Relaxed structures from a DFT study of a free-standing (111) film of 5 cation layers cut from cubic (Fm-3m) ZrO2; in-plane lattice relaxed, with areas as cut, bare

They can include metastable forms, forms that only their symmetry keeps from distorting, and reference structures, such as a clean host or a free molecule. Many lattices were held, and may come from another functional. Learned potentials proposed many of the starting structures, and made any amorphous part.

A film (40 O and 20 Zr atoms), relaxed in r2SCAN+rVV10 with its symmetry held with the lattice free:
60
Lattice="7.0219 0 0 3.511 6.0811 0 0 0 27.7" pbc="T T F"
O 1.755 1.014 7.019
O 5.266 1.014 7.019
O 3.511 4.054 7.019
O 7.022 4.054 7.019
Zr 3.511 2.027 7.853
Zr 7.022 2.027 7.853
Zr 5.266 5.068 7.853
Zr 8.777 5.068 7.853
O 0 0 8.626
O 3.511 0 8.626
O 1.755 3.041 8.626
O 5.266 3.041 8.626
O 3.511 2.027 10.049
O 7.022 2.027 10.049
O 5.266 5.068 10.049
O 8.777 5.068 10.049
Zr 0 0 10.826
Zr 3.511 0 10.826
Zr 1.755 3.041 10.826
Zr 5.266 3.041 10.826
O 1.755 1.014 11.6
O 5.266 1.014 11.6
O 3.511 4.054 11.6
O 7.022 4.054 11.6
O 0 0 13.077
O 3.511 0 13.077
O 1.755 3.041 13.077
O 5.266 3.041 13.077
Zr 1.755 1.014 13.85
Zr 5.266 1.014 13.85
Zr 3.511 4.054 13.85
Zr 7.022 4.054 13.85
O 3.511 2.027 14.623
O 7.022 2.027 14.623
O 5.266 5.068 14.623
O 8.777 5.068 14.623
O 1.755 1.014 16.1
O 5.266 1.014 16.1
O 3.511 4.054 16.1
O 7.022 4.054 16.1
Zr 3.511 2.027 16.874
Zr 7.022 2.027 16.874
Zr 5.266 5.068 16.874
Zr 8.777 5.068 16.874
O 0 0 17.651
O 3.511 0 17.651
O 1.755 3.041 17.651
O 5.266 3.041 17.651
O 3.511 2.027 19.074
O 7.022 2.027 19.074
O 5.266 5.068 19.074
O 8.777 5.068 19.074
Zr 0 0 19.847
Zr 3.511 0 19.847
Zr 1.755 3.041 19.847
Zr 5.266 3.041 19.847
O 1.755 1.014 20.681
O 5.266 1.014 20.681
O 3.511 4.054 20.681
O 7.022 4.054 20.681
